Relaxed structures from a DFT study of these cases:
- an O vacancy with added F near the interface of Al2O3 on Si(001)
- an O vacancy near the interface of Al2O3 on Si(001)

They can include metastable forms and reference structures, such as a clean host or a free molecule. Learned potentials proposed many of the starting structures, and made any amorphous part.

A periodic cell (Al54FH4O92Si104, net moment 1 μB), relaxed in r2SCAN:
255
Lattice="10.8885 0 0 0 10.8885 0 0.0498 0.3116 31.9149" pbc="T T T"
O 1.425 4.21 0.062
O 4.006 7.067 0.124
Si 8.356 2.569 0.549
Si 0.223 5.278 0.543
Si 5.088 5.902 0.543
Si 5.987 10.414 0.497
Si 10.685 0.435 0.68
Si 2.541 3.161 0.726
Si 3.021 8.233 0.735
Si 7.713 8.74 0.654
Si 6.85 1.32 1.846
Si 1.364 6.939 1.834
Si 9.541 4.15 1.889
Si 6.78 6.953 1.862
Si 9.478 9.681 1.885
Si 1.405 1.528 1.988
Si 4.09 4.318 1.999
Si 4.294 9.66 2.013
Si 5.492 2.809 3.174
Si 8.177 5.565 3.186
Si 0.006 8.291 3.194
Si 2.816 0.125 3.256
Si 10.865 2.835 3.346
Si 2.688 5.632 3.336
Si 8.184 0.112 3.361
Si 5.516 8.246 3.395
Si 4.129 1.504 4.626
Si 6.831 4.186 4.571
Si 9.531 6.93 4.589
Si 1.391 9.645 4.578
Si 9.538 1.474 4.708
Si 1.359 4.219 4.671
Si 4.083 6.933 4.702
Si 6.857 9.615 4.731
Si 0.042 0.094 5.994
Si 5.456 0.119 6.022
Si 2.74 2.838 5.998
Si 8.163 2.857 6.013
Si 5.465 5.526 5.981
Si 10.881 5.581 6.005
Si 8.214 8.249 6.046
Si 2.719 8.306 6.012
Si 1.383 1.462 7.373
Si 6.816 1.482 7.384
Si 4.105 4.188 7.358
Si 9.531 4.209 7.38
Si 1.371 6.934 7.374
Si 6.819 6.88 7.378
Si 4.08 9.642 7.391
Si 9.578 9.632 7.374
Si 8.195 0.102 8.719
Si 5.446 2.839 8.735
Si 10.888 2.819 8.73
Si 2.745 5.55 8.711
Si 5.446 8.248 8.734
Si 0.026 8.287 8.748
Si 2.719 0.101 8.761
Si 8.179 5.545 8.763
Si 4.09 1.472 10.086
Si 9.523 1.457 10.124
Si 1.374 4.195 10.067
Si 6.82 4.168 10.116
Si 4.102 6.867 10.124
Si 9.544 6.943 10.096
Si 1.353 9.632 10.149
Si 6.832 9.617 10.072
Si 5.489 0.122 11.401
Si 2.709 2.818 11.423
Si 10.902 5.565 11.416
Si 8.135 2.789 11.5
Si 5.504 5.522 11.504
Si 2.719 8.228 11.456
Si 8.178 8.277 11.47
Si 10.851 10.984 11.519
Si 4.143 9.624 12.694
Si 1.329 1.511 12.815
Si 4.139 4.079 12.791
Si 9.503 4.238 12.75
Si 1.345 6.88 12.843
Si 6.789 1.399 12.909
Si 6.896 6.894 12.876
Si 9.445 9.642 12.921
Si 2.762 10.956 13.987
Si 10.817 2.914 14.1
Si 2.807 5.473 14.055
Si 5.528 8.366 14.083
Si 10.796 8.211 14.196
Si 5.384 2.687 14.28
Si 8.243 5.513 14.26
Si 8.074 10.976 14.401
Si 4.184 6.938 15.273
Si 1.345 9.681 15.306
Si 1.438 4.152 15.414
Si 6.783 4.119 15.54
Si 3.985 1.213 15.627
Si 9.475 1.628 15.58
Si 9.565 6.872 15.754
Si 6.671 9.537 15.821
Si 0.425 0.565 16.471
Si 2.692 8.224 16.454
Si 2.13 2.215 16.578
Si 5.639 5.794 16.666
Si 0.596 5.859 16.76
Si 8.016 2.808 17.054
O 1.663 7.112 17.148
Si 7.903 7.956 17.114
Si 4.858 10.476 17.196
O 6.79 6.715 17.526
F 7.07 1.417 17.585
O 3.733 9.135 17.601
H 4.743 5.222 17.69
H 0.141 0.177 17.892
O 2.236 2.34 18.246
O 0.517 5.107 18.216
O 8.267 3.437 18.487
O 8.461 8.67 18.452
O 5.126 0.252 18.74
Al 1.12 3.618 19.229
Al 1.65 0.844 19.279
O 1.771 9.973 19.292
Al 6.962 0.847 19.406
O 5.327 7.784 19.425
Al 3.643 8.502 19.4
O 8.734 0.606 19.595
O 0.344 2.034 19.636
O 2.563 4.669 19.575
Al 1.214 6.042 19.742
Al 6.281 6.324 19.708
O 5.527 4.77 19.773
O 7.942 5.705 19.851
O 2.289 7.498 19.883
Al 8.641 9.631 19.951
Al 7.538 3.865 20.135
O 10.755 7.208 20.139
O 6.534 2.296 20.274
Al 0.907 8.776 20.34
O 6.873 10.15 20.345
Al 4.419 0.231 20.491
O 2.892 1.098 20.534
Al 3.994 4.48 20.525
Al 9.809 1.63 20.585
O 0.332 4.66 20.557
Al 9.151 6.671 20.705
O 10.256 9.693 20.706
O 4.233 9.429 20.791
Al 5.952 8.686 20.997
O 9.044 3.158 21.122
O 8.177 8.164 21.108
O 4.173 3.093 21.603
O 6.038 6.821 21.566
O 3.436 5.55 21.937
O 5.22 0.77 21.967
O 10.616 0.967 22.008
O 6.934 4.103 22.014
Al 2.844 1.976 22.066
Al 5.864 2.529 22.062
Al 10.48 4.461 22.126
O 1.411 9.222 22.087
O 9.111 5.703 22.223
O 1.553 3.165 22.375
Al 10.677 10.071 22.472
Al 4.69 6.536 22.646
O 6.237 9.175 22.757
O 7.381 1.703 22.874
Al 8.36 3.139 22.918
Al 2.217 4.705 22.933
Al 8.231 8.491 22.889
Al 6.691 10.959 22.912
O 0.754 5.656 23.02
Al 7.293 5.586 23.077
O 10.028 8.35 23.158
O 8.386 10.264 23.23
O 2.196 0.93 23.311
O 4.005 7.983 23.273
O 10.096 3.197 23.41
Al 2.46 8.805 23.401
Al 0.451 1.836 23.484
O 5.54 5.606 23.852
Al 0.045 7.031 23.931
O 7.674 7.169 23.922
O 5.325 2.779 23.951
O 10.789 10.856 24.213
O 7.982 4.358 24.281
Al 5.011 9.211 24.276
O 3.036 4.192 24.389
O 5.775 10.866 24.515
O 1.488 7.885 24.565
Al 4.797 4.276 24.659
O 3.235 9.807 24.701
Al 9.176 10.515 24.817
Al 2.175 0.485 25.07
Al 5.112 1.47 25.076
O 1.071 2.102 25.269
O 10.278 6.175 25.33
Al 8.901 5.071 25.573
Al 7.427 7.697 25.628
O 5.738 8.304 25.633
O 3.478 1.623 25.67
O 8.581 9.069 25.662
Al 2.352 3.207 25.816
O 8.584 0.628 26.17
Al 2.025 8.47 26.192
O 4.536 4.398 26.444
O 7.745 6.109 26.419
O 1.468 10.257 26.425
O 5.912 2.06 26.549
O 1.877 4.943 26.52
O 3.496 7.47 26.745
O 9.898 4.239 26.795
Al 0.306 5.765 26.896
Al 3.416 5.735 27.04
Al 7.384 1.397 27.167
O 0.822 7.543 27.163
Al 8.254 9.78 27.333
Al 5.217 8.136 27.405
O 7.289 8.306 27.646
O 2.778 2.929 27.712
Al 4.757 2.903 27.656
Al 0.442 10.881 27.744
O 9.962 9.744 27.927
Al 9.704 3 27.991
O 7.992 2.67 28.17
Al 7.644 6.604 28.153
O 7.078 10.909 28.199
O 10.644 1.538 28.328
O 5.69 6.573 28.26
O 4.712 9.453 28.361
O 9.465 6.899 28.511
Al 10.661 8.154 28.461
O 0.542 5.243 28.662
O 4.466 1.382 28.755
O 3.344 5.31 28.821
Al 2.736 1.569 28.93
O 5.628 3.811 28.935
Al 1.938 4.218 28.855
O 1.833 10.964 28.932
Al 5.48 10.777 29.112
O 7.987 5.243 29.284
Al 5.025 5.429 29.41
Al 7.306 3.656 29.525
Al 9.841 5.427 29.613
O 9.933 3.533 29.681
O 1.674 2.717 29.869
O 0.582 8.616 29.858
Al 10.878 2.095 30.182
Al 1.425 9.963 30.376
O 5.704 10.915 30.837
O 0.416 0.45 31.031
O 5.523 5.558 31.037
O 7.541 3.165 31.145
O 10.313 6.019 31.168
H 8.177 8.665 31.184
O 2.616 9.6 31.519
H 3.397 2.833 31.563
O 9.78 1.983 31.88

A periodic cell (Al54FH4O92Si104, net moment 1 μB), relaxed in r2SCAN:
255
Lattice="10.8885 0 0 0 10.8885 0 0.0498 0.3116 31.9149" pbc="T T T"
O 1.397 4.185 0.074
O 3.983 7.053 0.123
Si 8.342 2.558 0.544
Si 0.203 5.264 0.543
Si 5.069 5.893 0.543
Si 5.973 10.4 0.498
Si 7.694 8.723 0.646
Si 10.666 0.428 0.67
Si 2.519 3.14 0.721
Si 3.003 8.22 0.74
Si 6.832 1.309 1.838
Si 1.343 6.924 1.829
Si 9.519 4.139 1.884
Si 6.758 6.941 1.857
Si 9.459 9.667 1.869
Si 1.384 1.51 1.983
Si 4.067 4.302 1.988
Si 4.278 9.645 2.012
Si 2.79 0.105 3.244
Si 5.466 2.793 3.16
Si 8.15 5.549 3.175
Si 10.867 8.274 3.179
Si 8.162 0.094 3.346
Si 10.841 2.817 3.334
Si 2.663 5.612 3.325
Si 5.494 8.229 3.388
Si 4.099 1.488 4.608
Si 6.802 4.172 4.554
Si 9.5 6.915 4.573
Si 1.361 9.627 4.561
Si 9.512 1.456 4.691
Si 1.33 4.201 4.656
Si 4.056 6.914 4.686
Si 6.833 9.6 4.716
Si 0.011 0.075 5.976
Si 5.424 0.1 5.999
Si 2.709 2.818 5.981
Si 8.133 2.84 5.987
Si 5.433 5.508 5.963
Si 10.846 5.56 5.982
Si 8.182 8.231 6.03
Si 2.686 8.285 5.988
Si 6.782 1.467 7.349
Si 4.072 4.169 7.335
Si 1.335 6.913 7.343
Si 1.349 1.442 7.352
Si 9.497 4.189 7.357
Si 6.783 6.863 7.357
Si 4.043 9.622 7.363
Si 9.543 9.615 7.353
Si 8.154 0.093 8.685
Si 5.412 2.815 8.704
Si 10.85 2.798 8.709
Si 2.705 5.531 8.68
Si 8.139 5.521 8.738
Si 5.403 8.232 8.71
Si 10.877 8.261 8.717
Si 2.68 10.963 8.735
Si 4.055 1.447 10.05
Si 1.338 4.178 10.038
Si 6.785 9.618 10.033
Si 9.477 1.438 10.099
Si 6.779 4.14 10.088
Si 4.054 6.848 10.094
Si 9.505 6.919 10.063
Si 1.308 9.604 10.117
Si 2.679 2.793 11.387
Si 10.858 5.539 11.391
Si 2.669 8.204 11.438
Si 8.134 8.276 11.415
Si 5.443 10.995 11.388
Si 8.094 2.772 11.487
Si 5.448 5.491 11.466
Si 10.795 10.944 11.486
Si 9.469 4.218 12.74
Si 4.086 9.604 12.671
Si 1.288 1.471 12.753
Si 4.101 4.045 12.771
Si 1.289 6.853 12.826
Si 6.836 6.897 12.79
Si 6.748 1.384 12.899
Si 9.387 9.612 12.9
Si 2.74 5.415 14.037
Si 2.697 10.933 13.975
Si 10.771 2.85 14.081
Si 5.469 8.317 14.052
Si 8.194 5.56 14.199
Si 10.726 8.184 14.2
Si 5.357 2.683 14.291
Si 8.011 10.93 14.394
Si 4.105 6.89 15.233
Si 1.266 9.662 15.302
Si 1.369 4.099 15.405
Si 6.774 4.184 15.49
Si 3.945 1.184 15.596
Si 9.41 1.59 15.571
Si 9.492 6.85 15.785
Si 6.589 9.492 15.789
Si 2.605 8.156 16.443
Si 0.356 0.538 16.527
Si 2.106 2.182 16.602
Si 5.577 5.793 16.669
Si 0.516 5.778 16.789
Si 8.412 3.311 16.901
O 1.58 7.042 17.123
Si 7.827 7.99 17.158
Si 4.768 10.384 17.157
O 3.63 9.017 17.514
F 6.959 0.85 17.594
O 6.696 6.739 17.554
H 4.704 5.165 17.68
H 0.082 11.019 17.934
O 2.301 2.337 18.248
O 0.522 5.039 18.254
O 7.964 3.112 18.488
O 8.342 8.724 18.5
O 4.743 10.915 18.675
Al 7.373 1.464 19.114
Al 1.237 3.605 19.293
Al 1.894 0.867 19.4
O 1.865 9.984 19.357
O 2.655 4.702 19.535
O 5.275 7.881 19.456
Al 3.553 8.738 19.454
O 8.823 0.662 19.671
O 0.507 2.005 19.74
Al 1.264 6.067 19.74
Al 6.254 6.428 19.661
O 5.595 4.809 19.778
O 7.933 5.746 19.783
O 2.275 7.553 19.875
Al 8.52 9.743 20.008
O 10.741 7.195 20.101
Al 7.393 3.969 20.192
O 6.447 2.302 20.32
Al 0.875 8.783 20.357
Al 4.821 0.237 20.478
O 3.185 1.13 20.532
Al 4.049 4.511 20.55
O 6.733 10.289 20.497
O 0.477 4.654 20.619
Al 9.926 1.656 20.652
Al 9.109 6.758 20.66
O 10.217 9.696 20.721
O 4.239 9.496 20.93
O 9.023 3.171 21.036
O 8.125 8.227 21.111
Al 5.906 8.711 21.06
O 6.038 6.835 21.563
O 4.277 3.196 21.684
O 3.442 5.594 21.927
O 6.966 4.131 22.033
O 10.641 0.961 22.09
Al 3.133 1.862 22.127
Al 10.486 4.605 22.114
O 1.394 9.192 22.092
O 5.16 0.858 22.154
Al 5.907 2.56 22.155
O 9.099 5.76 22.159
O 1.761 3.075 22.389
Al 10.677 10.046 22.515
Al 4.7 6.554 22.659
O 6.273 9.171 22.835
O 7.437 1.726 22.883
Al 8.437 3.15 22.873
Al 2.264 4.678 22.914
Al 8.221 8.507 22.911
Al 6.724 10.974 22.93
O 0.796 5.662 23.039
Al 7.314 5.603 23.097
O 10.019 8.309 23.145
O 2.258 0.85 23.294
O 10.192 3.263 23.288
O 4.029 7.993 23.311
O 8.435 10.277 23.256
Al 0.618 1.938 23.377
Al 2.488 8.835 23.393
O 5.567 5.613 23.855
Al 0.087 7.05 23.947
O 7.697 7.165 23.942
O 5.386 2.806 24.022
O 8.069 4.368 24.252
Al 5.038 9.217 24.317
O 10.877 10.709 24.27
O 3.062 4.245 24.418
O 1.518 7.9 24.566
O 5.824 10.865 24.573
Al 4.821 4.302 24.69
O 3.248 9.779 24.765
Al 9.241 10.491 24.847
Al 2.137 0.458 25.053
Al 5.119 1.461 25.099
O 1.085 2.126 25.195
O 10.312 6.185 25.342
O 3.468 1.616 25.641
Al 8.935 5.083 25.577
Al 7.445 7.693 25.643
O 5.761 8.293 25.663
O 8.601 9.056 25.685
Al 2.376 3.194 25.797
O 8.623 0.617 26.191
Al 2.073 8.497 26.181
O 7.761 6.099 26.425
O 4.567 4.407 26.47
O 1.494 10.272 26.464
O 5.912 2.04 26.58
O 1.893 4.919 26.574
O 9.922 4.239 26.796
O 3.521 7.465 26.759
Al 0.328 5.784 26.912
Al 3.44 5.736 27.05
Al 7.399 1.381 27.164
O 0.862 7.555 27.168
Al 5.233 8.127 27.424
Al 8.274 9.772 27.35
O 2.803 2.903 27.698
Al 4.773 2.9 27.674
O 7.31 8.3 27.675
Al 0.453 10.874 27.761
Al 9.713 2.995 27.981
O 9.979 9.738 27.953
O 8.004 2.666 28.16
Al 7.661 6.599 28.16
O 7.095 10.903 28.211
O 10.662 1.541 28.323
O 5.709 6.566 28.276
O 4.723 9.444 28.377
O 9.491 6.889 28.498
Al 10.688 8.147 28.465
O 0.552 5.249 28.678
O 4.478 1.378 28.776
Al 1.95 4.213 28.796
O 3.362 5.298 28.827
Al 2.749 1.562 28.932
O 5.646 3.803 28.95
O 1.839 10.962 28.958
Al 5.492 10.774 29.113
O 8.002 5.241 29.291
Al 5.039 5.419 29.415
Al 7.327 3.65 29.518
Al 9.854 5.422 29.61
O 9.934 3.526 29.677
O 1.683 2.726 29.849
O 0.587 8.599 29.882
Al 10.895 2.098 30.166
Al 1.421 9.957 30.385
O 5.701 10.903 30.843
O 0.406 0.451 31.028
O 5.524 5.551 31.047
O 7.532 3.155 31.142
O 10.294 6.014 31.175
H 8.151 8.645 31.176
O 2.599 9.605 31.544
H 3.375 2.804 31.564
O 9.765 1.977 31.884

A periodic cell (Al54FH4O92Si104, charge -1), relaxed in r2SCAN:
255
Lattice="10.8885 0 0 0 10.8885 0 0.0498 0.3116 31.9149" pbc="T T T"
O 1.433 4.231 0.049
O 4.03 7.092 0.107
Si 0.227 5.291 0.527
Si 5.101 5.918 0.534
Si 6.005 10.424 0.5
Si 8.371 2.576 0.552
Si 7.737 8.76 0.64
Si 10.697 0.44 0.674
Si 2.555 3.183 0.69
Si 3.036 8.252 0.715
Si 6.866 1.335 1.844
Si 1.377 6.958 1.806
Si 6.801 6.971 1.837
Si 9.559 4.165 1.878
Si 9.495 9.697 1.879
Si 1.43 1.546 1.956
Si 4.099 4.336 1.979
Si 4.308 9.677 1.999
Si 2.84 0.156 3.233
Si 5.513 2.84 3.151
Si 8.201 5.593 3.162
Si 0.033 8.315 3.173
Si 8.208 0.135 3.348
Si 0.007 2.856 3.319
Si 2.705 5.658 3.309
Si 5.54 8.268 3.371
Si 6.854 4.221 4.543
Si 4.153 1.54 4.598
Si 1.38 4.248 4.643
Si 9.554 6.961 4.562
Si 1.416 9.677 4.55
Si 9.566 1.503 4.681
Si 4.104 6.96 4.671
Si 6.879 9.642 4.704
Si 5.492 5.565 5.95
Si 0.073 0.132 5.965
Si 5.489 0.159 5.986
Si 2.77 2.879 5.968
Si 8.195 2.897 5.974
Si 0.018 5.616 5.971
Si 2.749 8.342 5.978
Si 8.243 8.287 6.016
Si 1.413 1.505 7.337
Si 6.85 1.527 7.341
Si 4.134 4.232 7.324
Si 9.56 4.249 7.343
Si 6.845 6.926 7.341
Si 1.397 6.971 7.333
Si 4.112 9.688 7.345
Si 9.606 9.676 7.339
Si 2.758 0.148 8.714
Si 8.237 0.165 8.681
Si 0.037 2.872 8.693
Si 5.482 2.884 8.691
Si 2.778 5.601 8.674
Si 8.208 5.591 8.718
Si 0.057 8.331 8.703
Si 5.481 8.31 8.692
Si 4.125 1.523 10.04
Si 1.412 4.246 10.032
Si 9.573 6.989 10.045
Si 6.867 9.69 10.025
Si 9.569 1.518 10.092
Si 6.85 4.22 10.067
Si 4.128 6.94 10.073
Si 1.393 9.679 10.09
Si 5.528 0.191 11.37
Si 2.761 2.872 11.391
Si 0.051 5.627 11.37
Si 5.528 5.594 11.434
Si 2.746 8.293 11.427
Si 8.221 8.352 11.409
Si 0.03 0.144 11.47
Si 8.182 2.868 11.46
Si 4.175 4.175 12.738
Si 9.554 4.315 12.718
Si 4.17 9.697 12.66
Si 1.401 1.542 12.789
Si 1.368 6.941 12.812
Si 6.912 6.977 12.786
Si 6.836 1.483 12.859
Si 9.524 9.69 12.853
Si 2.813 5.521 14.037
Si 5.505 8.374 14.039
Si 2.839 11.009 14.041
Si 10.843 2.937 14.06
Si 5.497 2.88 14.224
Si 8.273 5.646 14.191
Si 10.851 8.287 14.202
Si 8.192 0.169 14.288
Si 4.142 6.983 15.283
Si 1.425 4.194 15.383
Si 1.405 9.724 15.361
Si 6.951 4.232 15.524
Si 4.091 1.45 15.558
Si 9.434 1.777 15.563
Si 6.794 9.574 15.609
Si 9.582 6.941 15.755
Si 0.397 0.65 16.412
Si 2.146 2.276 16.577
Si 5.689 5.859 16.62
Si 2.663 8.198 16.614
Si 0.519 5.815 16.793
Si 5.569 0.216 16.973
F 6.992 1.19 17.093
Si 8.647 3.585 17.069
O 1.577 7.061 17.141
Si 7.894 8.078 17.095
O 6.772 6.881 17.399
H 4.87 5.25 17.695
H 0.143 0.297 17.835
O 3.576 8.832 17.792
O 2.228 2.373 18.239
O 0.545 5.092 18.271
O 7.801 3.082 18.513
O 8.272 8.826 18.478
O 5.511 0.384 18.643
Al 7.155 1.448 18.998
Al 1.147 3.616 19.27
O 1.509 10.062 19.349
Al 1.754 0.873 19.355
O 8.654 0.643 19.543
Al 3.668 8.421 19.481
O 2.587 4.668 19.617
O 5.344 7.662 19.637
O 0.397 2.03 19.709
O 7.909 5.62 19.829
Al 1.206 6.054 19.782
O 5.534 4.673 19.86
Al 6.258 6.235 19.948
O 2.231 7.523 20
Al 8.451 9.736 20.015
O 10.68 7.188 20.11
Al 7.369 3.823 20.22
Al 4.867 0.297 20.422
O 3.171 1.082 20.406
O 6.366 2.19 20.384
Al 0.787 8.8 20.351
Al 9.81 1.59 20.574
Al 3.978 4.417 20.605
O 0.369 4.635 20.622
Al 9.083 6.666 20.68
O 4.312 9.52 20.71
O 10.062 9.645 20.773
O 6.787 10.267 20.784
O 8.952 3.095 21.063
O 8.014 8.101 21.102
Al 5.939 8.659 21.106
O 4.191 3.105 21.739
O 6.076 6.613 21.76
O 10.56 0.909 22.016
O 3.405 5.505 21.997
Al 3.079 1.717 22.081
O 6.906 4.035 22.079
Al 10.424 4.502 22.135
O 1.3 9.186 22.099
O 5.036 0.79 22.17
Al 5.836 2.488 22.205
O 9.063 5.691 22.194
O 1.692 2.949 22.392
Al 10.559 10.014 22.507
Al 4.631 6.475 22.758
Al 6.682 10.858 22.803
O 7.368 1.628 22.901
Al 8.362 3.066 22.907
Al 2.214 4.545 22.931
Al 8.191 8.397 22.914
O 6.205 9.035 22.881
O 0.755 5.544 23.069
Al 7.22 5.548 23.107
O 3.951 7.985 23.232
O 9.979 8.231 23.151
O 8.379 10.172 23.235
O 2.207 0.719 23.282
O 10.12 3.163 23.32
Al 0.521 1.806 23.376
Al 2.401 8.811 23.383
Al 0.046 6.962 23.93
O 5.491 5.575 23.985
O 7.675 7.086 23.984
O 5.362 2.749 24.056
O 10.751 10.752 24.232
O 8.004 4.308 24.277
Al 4.987 9.158 24.322
O 3.012 4.149 24.449
O 5.781 10.79 24.538
O 1.466 7.837 24.551
Al 4.768 4.219 24.737
O 3.194 9.687 24.808
Al 9.134 10.466 24.834
Al 2.129 0.411 25.061
Al 5.107 1.382 25.1
O 1.063 2.039 25.201
O 10.272 6.135 25.348
O 3.452 1.542 25.644
Al 8.883 5.046 25.577
Al 7.398 7.648 25.657
O 5.706 8.235 25.675
O 8.543 9.025 25.699
Al 2.334 3.114 25.811
O 8.57 0.585 26.201
Al 2.034 8.455 26.157
O 1.42 10.229 26.436
O 4.527 4.345 26.51
O 7.729 6.063 26.452
O 5.87 1.978 26.598
O 1.856 4.863 26.608
O 9.88 4.204 26.801
O 3.475 7.417 26.77
Al 0.289 5.746 26.908
Al 3.408 5.689 27.066
Al 7.362 1.346 27.187
O 0.82 7.521 27.161
Al 5.186 8.086 27.435
Al 8.233 9.732 27.362
O 2.761 2.842 27.695
Al 4.74 2.851 27.694
O 7.26 8.267 27.691
Al 0.401 10.851 27.739
Al 9.67 2.97 27.989
O 9.939 9.707 27.965
O 7.963 2.635 28.18
Al 7.624 6.571 28.175
O 7.063 10.865 28.231
O 10.617 1.514 28.326
O 5.664 6.524 28.28
O 4.689 9.405 28.398
O 9.449 6.876 28.52
Al 10.662 8.118 28.468
O 0.512 5.229 28.679
O 4.437 1.337 28.798
Al 1.904 4.18 28.775
O 3.325 5.249 28.843
Al 2.707 1.523 28.939
O 1.794 10.928 28.93
O 5.612 3.758 28.975
Al 5.461 10.737 29.128
O 7.97 5.215 29.303
Al 5.003 5.379 29.425
Al 7.297 3.626 29.535
Al 9.823 5.404 29.616
O 9.905 3.507 29.678
O 1.649 2.699 29.85
O 0.572 8.565 29.883
Al 10.864 2.076 30.167
Al 1.401 9.931 30.371
O 5.713 10.906 30.846
O 0.398 0.431 31.024
O 5.525 5.547 31.042
O 7.537 3.153 31.16
O 10.287 6.011 31.17
H 8.201 8.699 31.168
H 3.411 2.871 31.519
O 2.618 9.616 31.503
O 9.79 1.987 31.883
